Relaxed structures: P63/mcm Hf5Si3(0001) on Fm-3m Au(111)

1 cell of Hf5Si3(0001) on 7 of Au(111), with [11-20] along [2-31]; the film is strained by −2.0% and −2.0% in the plane and +1.0% along its normal. The learned potential PET-MAD placed the film on the substrate, for up to three pairs of terminations. DFT then relaxed up to 6 Å on each side of the interface, with the rest of the substrate held and the rest of the film rigid, and the same atoms of each slab alone.

The interface (35 Au, 25 Hf and 15 Si atoms), relaxed in r2SCAN+rVV10:
75
Lattice="-1.4537 7.5535 0 -5.8147 -5.0357 0 0 0 38.4" pbc="T T F"
Au -5.813 -3.36 7.317
Au -4.359 -0.842 7.317
Au -1.452 -0.842 7.317
Au -5.813 1.676 7.317
Au -2.906 1.676 7.317
Au -4.359 4.194 7.317
Au -1.452 4.194 7.317
Au -4.361 -2.522 9.745
Au -5.814 -0.004 9.745
Au -2.907 -0.004 9.745
Au -4.361 2.514 9.745
Au -1.454 2.514 9.745
Au -2.907 5.032 9.745
Au -1.453 7.55 9.745
Au -5.815 -1.679 12.116
Au -2.907 -1.679 12.116
Au -4.361 0.839 12.116
Au -1.454 0.839 12.116
Au -5.815 3.357 12.116
Au -2.907 3.357 12.116
Au -1.454 5.875 12.116
Au -4.279 -2.494 14.392
Au -2.029 -0.611 14.434
Au -6.391 1.967 14.418
Au -1.315 4.119 14.384
Au -3.369 2.162 14.544
Au -4.752 0.049 15.542
Au -0.681 1.496 15.571
Au -3.492 4.628 15.958
Au -5.718 2.698 16.925
Au -6.52 -1.3 17.124
Au -2.514 0.055 17.112
Au -3.814 -2.268 17.958
Au -3.144 2.782 17.979
Au -1.967 5.983 17.985
Hf -4.896 0.491 18.492
Hf -0.497 1.336 18.507
Si -4.889 -1.847 20.185
Hf -2.338 -0.982 20.203
Si -6.904 1.684 20.206
Si -2.844 1.665 20.186
Hf -4.859 3.46 20.244
Hf -1.628 4.069 20.201
Hf -4.876 0.498 21.432
Hf -0.518 1.344 21.436
Hf -3.797 -2.225 22.875
Si -6.381 -1.329 22.857
Si -2.545 0.118 22.856
Si -5.719 2.711 22.865
Hf -3.063 2.803 22.872
Hf -1.971 5.957 22.873
Hf -4.88 0.5 24.241
Hf -0.52 1.339 24.239
Si -4.819 -1.873 25.618
Hf -2.338 -0.958 25.618
Si -6.965 1.632 25.618
Si -2.857 1.738 25.617
Hf -4.887 3.43 25.619
Hf -1.6 4.062 25.617
Hf -4.878 0.501 27.011
Hf -0.52 1.338 27.012
Hf -3.807 -2.222 28.336
Hf -3.061 2.796 28.335
Hf -1.962 5.967 28.336
Si -6.39 -1.326 28.389
Si -2.545 0.106 28.394
Si -5.706 2.722 28.391
Hf -4.883 0.499 29.886
Hf -0.52 1.342 29.886
Hf -2.33 -1.021 30.989
Hf -4.849 3.467 30.992
Hf -1.661 4.082 30.989
Si -4.82 -1.874 31.062
Si -6.971 1.629 31.058
Si -2.862 1.738 31.051

The strained slab of P63/mcm Hf5Si3(0001) alone (25 Hf and 15 Si atoms), relaxed in r2SCAN+rVV10:
40
Lattice="-1.4537 7.5535 0 -5.8147 -5.0357 0 0 0 25.6" pbc="T T F"
Hf -4.858 0.513 6.627
Hf -0.534 1.322 6.628
Si -4.856 -1.859 7.873
Si -6.928 1.655 7.908
Si -2.844 1.704 7.934
Hf -2.329 -0.978 8.188
Hf -4.865 3.446 8.2
Hf -1.625 4.074 8.21
Hf -4.878 0.49 9.384
Hf -0.504 1.344 9.384
Hf -3.786 -2.228 10.821
Si -6.388 -1.328 10.818
Si -2.533 0.102 10.802
Si -5.696 2.72 10.809
Hf -3.053 2.796 10.825
Hf -1.957 5.96 10.819
Hf -4.87 0.496 12.177
Hf -0.51 1.335 12.175
Si -4.808 -1.877 13.554
Hf -2.328 -0.961 13.554
Si -6.955 1.629 13.554
Si -2.846 1.734 13.553
Hf -4.877 3.426 13.554
Hf -1.589 4.059 13.553
Hf -4.868 0.497 14.947
Hf -0.51 1.335 14.948
Hf -3.796 -2.226 16.272
Si -6.38 -1.33 16.324
Si -2.534 0.103 16.33
Si -5.696 2.718 16.327
Hf -3.05 2.793 16.271
Hf -1.951 5.963 16.272
Hf -4.872 0.496 17.822
Hf -0.51 1.339 17.822
Hf -2.319 -1.025 18.925
Hf -4.838 3.464 18.928
Hf -1.651 4.078 18.925
Si -4.809 -1.877 18.998
Si -6.96 1.625 18.994
Si -2.852 1.735 18.987

The interface (35 Au, 25 Hf and 15 Si atoms), relaxed in r2SCAN+rVV10:
75
Lattice="-1.4537 7.5535 0 -5.8147 -5.0357 0 0 0 38.4" pbc="T T F"
Au -5.813 -3.36 6.888
Au -4.359 -0.842 6.888
Au -1.452 -0.842 6.888
Au -5.813 1.676 6.888
Au -2.906 1.676 6.888
Au -4.359 4.194 6.888
Au -1.452 4.194 6.888
Au -4.361 -2.522 9.315
Au -5.814 -0.004 9.315
Au -2.907 -0.004 9.315
Au -4.361 2.514 9.315
Au -1.454 2.514 9.315
Au -2.907 5.032 9.315
Au -1.453 7.55 9.315
Au -5.815 -1.679 11.687
Au -2.907 -1.679 11.687
Au -4.361 0.839 11.687
Au -1.454 0.839 11.687
Au -5.815 3.357 11.687
Au -2.907 3.357 11.687
Au -1.454 5.875 11.687
Au -5.769 -3.462 14.047
Au -1.562 -0.807 14.043
Au -4.31 -0.664 14.029
Au -5.973 1.64 14.023
Au -1.319 4.088 14.035
Au -2.818 1.776 14.051
Au -4.355 4.206 14.5
Au -4.988 -2.02 16.241
Au -4.478 1.757 16.24
Au -2.19 5.34 16.242
Au -5.628 -4.647 16.906
Au -2.689 -0.343 16.917
Au -1.881 2.499 16.919
Hf -4.369 4.211 17.441
Au -5.822 0.012 17.831
Hf -5.808 -2.89 19.223
Si -3.738 -1.142 19.174
Hf -3.322 1.48 19.213
Si -5.865 2.398 19.174
Si -2.051 3.82 19.18
Hf -2.523 6.479 19.209
Hf -4.37 4.21 20.42
Hf -5.821 0.015 20.517
Si -4.989 -2.211 21.899
Hf -2.918 -0.407 21.876
Si -4.311 1.848 21.898
Hf -6.902 2.735 21.88
Hf -1.826 2.753 21.885
Si -2.35 5.441 21.895
Hf -5.824 0.014 23.287
Hf -4.367 4.211 23.263
Hf -5.816 -2.918 24.654
Si -3.74 -1.118 24.653
Hf -3.291 1.486 24.653
Si -5.885 2.385 24.653
Si -2.031 3.81 24.654
Hf -2.55 6.508 24.652
Hf -5.824 0.016 26.045
Hf -4.372 4.209 26.027
Si -5.013 -2.197 27.411
Hf -2.929 -0.418 27.403
Si -4.318 1.825 27.416
Hf -6.901 2.74 27.4
Hf -1.834 2.759 27.402
Si -2.332 5.45 27.41
Hf -4.371 4.212 28.767
Hf -5.827 0.016 28.951
Hf -5.861 -2.952 30.008
Hf -3.232 1.465 30.009
Hf -2.561 6.575 30.006
Si -3.756 -1.177 30.204
Si -5.819 2.403 30.204
Si -2.078 3.859 30.209
Hf -4.373 4.218 31.531

The strained slab of P63/mcm Hf5Si3(0001) alone (25 Hf and 15 Si atoms), relaxed in r2SCAN+rVV10:
40
Lattice="-1.4537 7.5535 0 -5.8147 -5.0357 0 0 0 26.88" pbc="T T F"
Hf -4.372 4.211 6.566
Si -3.744 -1.147 7.803
Si -5.854 2.397 7.808
Si -2.055 3.831 7.796
Hf -5.832 -2.934 8.1
Hf -3.26 1.48 8.094
Hf -2.559 6.54 8.1
Hf -5.826 0.012 9.097
Hf -4.366 4.213 9.305
Si -5.007 -2.186 10.663
Hf -2.921 -0.418 10.698
Si -4.325 1.822 10.662
Hf -6.898 2.745 10.7
Hf -1.834 2.755 10.698
Si -2.322 5.446 10.667
Hf -5.822 0.014 12.045
Hf -4.37 4.212 12.053
Hf -5.815 -2.917 13.441
Si -3.739 -1.117 13.44
Hf -3.29 1.487 13.44
Si -5.884 2.385 13.44
Si -2.03 3.811 13.441
Hf -2.549 6.509 13.439
Hf -5.823 0.017 14.832
Hf -4.371 4.21 14.814
Si -5.012 -2.196 16.198
Hf -2.928 -0.417 16.19
Si -4.317 1.826 16.203
Hf -6.9 2.741 16.187
Hf -1.833 2.759 16.189
Si -2.331 5.451 16.197
Hf -4.37 4.213 17.554
Hf -5.826 0.017 17.738
Hf -5.86 -2.951 18.796
Hf -3.231 1.466 18.796
Hf -2.56 6.576 18.793
Si -3.756 -1.176 18.991
Si -5.818 2.404 18.992
Si -2.077 3.86 18.996
Hf -4.372 4.219 20.318

The interface (35 Au, 25 Hf and 15 Si atoms), relaxed in r2SCAN+rVV10:
75
Lattice="-1.4537 7.5535 0 -5.8147 -5.0357 0 0 0 38.4" pbc="T T F"
Au -5.813 -3.36 7.064
Au -4.359 -0.842 7.064
Au -1.452 -0.842 7.064
Au -5.813 1.676 7.064
Au -2.906 1.676 7.064
Au -4.359 4.194 7.064
Au -1.452 4.194 7.064
Au -4.361 -2.522 9.492
Au -5.814 -0.004 9.492
Au -2.907 -0.004 9.492
Au -4.361 2.514 9.492
Au -1.454 2.514 9.492
Au -2.907 5.032 9.492
Au -1.453 7.55 9.492
Au -5.815 -1.679 11.863
Au -2.907 -1.679 11.863
Au -4.361 0.839 11.863
Au -1.454 0.839 11.863
Au -5.815 3.357 11.863
Au -2.907 3.357 11.863
Au -1.454 5.875 11.863
Au -4.357 -0.837 14.218
Au -2.94 1.683 14.183
Au -4.334 4.225 14.183
Au -1.432 4.167 14.18
Au -5.762 -3.395 14.287
Au -1.438 -0.776 14.277
Au -5.866 1.662 14.295
Au -1.481 2.437 16.529
Au -4.401 2.578 16.538
Au -2.817 5.063 16.522
Au -4.246 -2.485 16.631
Au -5.833 -0.123 16.635
Au -2.994 0.068 16.64
Au -7.262 2.522 17.181
Si -2.045 1.122 18.814
Si -5.253 3.714 18.808
Si -1.405 5.193 18.813
Hf -5.838 -2.122 18.938
Hf -2.515 -1.502 18.94
Hf -4.713 1.065 18.943
Hf -2.903 3.342 20.008
Hf -7.261 2.503 20.104
Hf -3.994 -2.754 21.573
Hf -6.177 -0.218 21.58
Hf -2.89 0.408 21.578
Si -4.919 2.114 21.565
Si -0.829 2.208 21.561
Si -2.954 5.703 21.562
Hf -7.262 2.502 22.936
Hf -2.898 3.342 22.92
Hf -5.814 -2.12 24.324
Hf -2.526 -1.488 24.322
Hf -4.719 1.045 24.323
Si -2.077 1.118 24.323
Si -5.237 3.741 24.323
Si -1.384 5.166 24.324
Hf -7.26 2.504 25.701
Hf -2.901 3.341 25.701
Hf -3.986 -2.757 27.076
Hf -6.188 -0.22 27.075
Hf -2.887 0.416 27.075
Si -4.923 2.101 27.069
Si -0.814 2.21 27.07
Si -2.961 5.713 27.067
Hf -7.261 2.502 28.503
Hf -2.902 3.342 28.503
Hf -5.797 -2.103 29.709
Hf -2.559 -1.479 29.707
Hf -4.716 1.015 29.707
Si -2.041 1.15 29.926
Si -5.231 3.688 29.928
Si -1.436 5.183 29.924
Hf -2.905 3.344 31.272
Hf -1.452 7.537 31.272

The strained slab of P63/mcm Hf5Si3(0001) alone (25 Hf and 15 Si atoms), relaxed in r2SCAN+rVV10:
40
Lattice="-1.4537 7.5535 0 -5.8147 -5.0357 0 0 0 25.6" pbc="T T F"
Si -2.116 1.095 6.51
Si -5.258 3.77 6.519
Si -1.367 5.155 6.518
Hf -5.826 -2.121 6.708
Hf -2.546 -1.488 6.707
Hf -4.732 1.042 6.705
Hf -2.913 3.338 7.733
Hf -1.465 7.538 7.733
Hf -4.003 -2.756 9.328
Hf -6.192 -0.224 9.329
Hf -2.907 0.409 9.325
Si -4.941 2.116 9.27
Si -0.842 2.198 9.273
Si -2.962 5.706 9.269
Hf -2.914 3.34 10.647
Hf -1.46 7.534 10.647
Hf -2.541 -1.491 12.05
Hf -5.829 -2.123 12.052
Hf -4.734 1.043 12.051
Si -2.092 1.115 12.051
Si -5.252 3.739 12.051
Si -1.399 5.163 12.052
Hf -2.916 3.338 13.428
Hf -1.46 7.537 13.428
Hf -4.001 -2.76 14.803
Hf -6.203 -0.223 14.803
Hf -2.902 0.413 14.803
Si -4.938 2.098 14.797
Si -0.829 2.207 14.798
Si -2.976 5.711 14.794
Hf -2.917 3.34 16.231
Hf -1.461 7.535 16.231
Hf -5.812 -2.105 17.436
Hf -2.574 -1.482 17.435
Hf -4.731 1.013 17.435
Si -2.056 1.148 17.653
Si -5.246 3.686 17.656
Si -1.451 5.18 17.652
Hf -2.92 3.341 18.999
Hf -1.467 7.535 19
